Relaxed structures: Na2ZrTeO6

In Na2ZrTeO6, one Zr atom in 4 was replaced by V, In or Ta. All runs used one cell of 40 atoms, in which the atoms and the lattice relaxed.

Na2ZrTeO6 (R-3), relaxed in r2SCAN (VASP):
{"group": "R-3", "cell": {"a": 5.521, "c": 13.613}, "sites": [["Na", "6c", 0, 0, 0.2527], ["O", "18f", 0.0164, 0.4358, 0.2473], ["Te", "3b", 0, 0, 0.5], ["Zr", "3a", 0, 0, 0]]}

Na2ZrTeO6 (R-3), relaxed in PBEsol (VASP):
{"group": "R-3", "cell": {"a": 5.534, "c": 13.657}, "sites": [["Na", "6c", 0, 0, 0.2518], ["O", "18f", 0.0142, 0.4362, 0.2476], ["Te", "3b", 0, 0, 0.5], ["Zr", "3a", 0, 0, 0]]}

Na2ZrTeO6 (R-3), relaxed in WC (GPAW):
{"group": "R-3", "cell": {"a": 5.523, "c": 13.617}, "sites": [["Na", "6c", 0, 0, 0.2521], ["O", "18f", 0.0145, 0.575, 0.2475], ["Te", "3b", 0, 0, 0.5], ["Zr", "3a", 0, 0, 0]]}

Na2ZrTeO6 (R-3), relaxed in r2SCAN+rVV10 (VASP):
{"group": "R-3", "cell": {"a": 5.508, "c": 13.562}, "sites": [["Na", "6c", 0, 0, 0.2549], ["O", "18f", 0.0169, 0.5831, 0.2475], ["Te", "3b", 0, 0, 0.5], ["Zr", "3a", 0, 0, 0]]}

V substituting for Zr in Na2ZrTeO6 (R-3), 1 in 4, spin-polarized, relaxed in r2SCAN (VASP):
{"group": "R-3", "cell": {"a": 10.94, "c": 13.497}, "sites": [["Na", "6c", 0, 0, 0.2423], ["Na", "18f", 0.0109, 0.5055, 0.7467], ["O", "18f", 0, 0.2861, 0.2386], ["O", "18f", 0.0153, 0.2218, 0.7464], ["O", "18f", 0.0358, 0.158, 0.4185], ["O", "18f", 0.0583, 0.8901, 0.9169], ["Te", "3b", 0, 0, 0.5], ["Te", "9d", 0, 0.5, 0.5], ["V", "3a", 0, 0, 0], ["Zr", "9e", 0, 0.5, 0]]}

V substituting for Zr in Na2ZrTeO6 (R-3), 1 in 4, spin-polarized, relaxed in PBEsol (VASP):
{"group": "R-3", "cell": {"a": 10.97, "c": 13.532}, "sites": [["Na", "6c", 0, 0, 0.2431], ["Na", "18f", 0.0097, 0.5049, 0.7462], ["O", "18f", 0.0003, 0.2862, 0.2398], ["O", "18f", 0.0138, 0.2212, 0.7463], ["O", "18f", 0.0373, 0.1591, 0.4181], ["O", "18f", 0.0559, 0.8893, 0.9173], ["Te", "3b", 0, 0, 0.5], ["Te", "9d", 0, 0.5, 0.5], ["V", "3a", 0, 0, 0], ["Zr", "9e", 0, 0.5, 0]]}

In substituting for Zr in Na2ZrTeO6 (R-3), 1 in 4, spin-polarized, relaxed in r2SCAN (VASP):
{"group": "R-3", "cell": {"a": 11.063, "c": 13.651}, "sites": [["In", "3a", 0, 0, 0], ["Na", "6c", 0, 0, 0.2408], ["Na", "18f", 0.001, 0.5002, 0.2557], ["O", "18f", 0.0062, 0.2171, 0.7542], ["O", "18f", 0.0112, 0.7193, 0.7495], ["O", "18f", 0.0457, 0.1592, 0.42], ["O", "18f", 0.0461, 0.869, 0.9113], ["Te", "3b", 0, 0, 0.5], ["Te", "9d", 0, 0.5, 0.5], ["Zr", "9e", 0, 0.5, 0]]}

In substituting for Zr in Na2ZrTeO6 (R-3), 1 in 4, spin-polarized, relaxed in PBEsol (VASP):
{"group": "R-3", "cell": {"a": 11.096, "c": 13.697}, "sites": [["In", "3a", 0, 0, 0], ["Na", "6c", 0, 0, 0.2402], ["Na", "18f", 0.0017, 0.5, 0.255], ["O", "18f", 0.0043, 0.2172, 0.7544], ["O", "18f", 0.0108, 0.7202, 0.7483], ["O", "18f", 0.0449, 0.8686, 0.9114], ["O", "18f", 0.0481, 0.1603, 0.4198], ["Te", "3b", 0, 0, 0.5], ["Te", "9d", 0, 0.5, 0.5], ["Zr", "9e", 0, 0.5, 0]]}

Ta substituting for Zr in Na2ZrTeO6 (R-3), 1 in 4, relaxed in r2SCAN (VASP):
{"group": "R-3", "cell": {"a": 11.039, "c": 13.621}, "sites": [["Na", "6c", 0, 0, 0.2551], ["Na", "18f", 0.0003, 0.5002, 0.251], ["O", "18f", 0.0059, 0.7153, 0.7538], ["O", "18f", 0.0082, 0.2167, 0.7515], ["O", "18f", 0.0412, 0.1584, 0.4193], ["O", "18f", 0.0475, 0.8804, 0.9168], ["Ta", "3a", 0, 0, 0], ["Te", "3b", 0, 0, 0.5], ["Te", "9d", 0, 0.5, 0.5], ["Zr", "9e", 0, 0.5, 0]]}

Ta substituting for Zr in Na2ZrTeO6 (R-3), 1 in 4, relaxed in PBEsol (VASP):
{"group": "R-3", "cell": {"a": 11.068, "c": 13.666}, "sites": [["Na", "6c", 0, 0, 0.2545], ["Na", "18f", 0.0004, 0.5, 0.2499], ["O", "18f", 0.005, 0.7156, 0.7531], ["O", "18f", 0.0067, 0.2167, 0.7514], ["O", "18f", 0.0426, 0.1595, 0.419], ["O", "18f", 0.0476, 0.8815, 0.9171], ["Ta", "3a", 0, 0, 0], ["Te", "3b", 0, 0, 0.5], ["Te", "9d", 0, 0.5, 0.5], ["Zr", "9e", 0, 0.5, 0]]}

Ta substituting for Zr in Na2ZrTeO6 (R-3), 1 in 4, relaxed in WC (GPAW):
{"group": "R-3", "cell": {"a": 11.05, "c": 13.632}, "sites": [["Na", "6c", 0, 0, 0.2545], ["Na", "18f", 0.0009, 0.5002, 0.25], ["O", "18f", 0.0058, 0.7175, 0.7526], ["O", "18f", 0.0064, 0.218, 0.7519], ["O", "18f", 0.0446, 0.1594, 0.4192], ["O", "18f", 0.0483, 0.8817, 0.9168], ["Ta", "3a", 0, 0, 0], ["Te", "3b", 0, 0, 0.5], ["Te", "9d", 0, 0.5, 0.5], ["Zr", "9e", 0, 0.5, 0]]}

Ta substituting for Zr in Na2ZrTeO6 (R-3), 1 in 4, relaxed in r2SCAN+rVV10 (VASP):
{"group": "R-3", "cell": {"a": 11.013, "c": 13.581}, "sites": [["Na", "6c", 0, 0, 0.2553], ["Na", "18f", 0, 0.5014, 0.2501], ["O", "18f", 0.0058, 0.7138, 0.7539], ["O", "18f", 0.0083, 0.2157, 0.7514], ["O", "18f", 0.0402, 0.1583, 0.4193], ["O", "18f", 0.0466, 0.8796, 0.9167], ["Ta", "3a", 0, 0, 0], ["Te", "3b", 0, 0, 0.5], ["Te", "9d", 0, 0.5, 0.5], ["Zr", "9e", 0, 0.5, 0]]}
